Relaxed crystal structures

GdHg (Pm-3m), relaxed in PBE:
{"group": "Pm-3m", "cell": {"a": 3.767}, "sites": [["Gd", "1a", 0, 0, 0], ["Hg", "1b", 0.5, 0.5, 0.5]]}

CsAuHg (P63/mmc), relaxed in PBE:
{"group": "P6_3/mmc", "cell": {"a": 5.064, "c": 10.243}, "sites": [["Cs", "2a", 0, 0, 0], ["Au", "2c", "1/3", "2/3", 0.25], ["Hg", "2d", "1/3", "2/3", 0.75]]}

Sr3Hg (Pnma), relaxed in PBE:
{"group": "Pnma", "cell": {"a": 8.573, "b": 11.165, "c": 7.475}, "sites": [["Sr", "8d", 0.1777, 0.0644, 0.338], ["Sr", "4c", 0.0351, 0.25, 0.8556], ["Hg", "4c", 0.8794, 0.25, 0.4428]]}
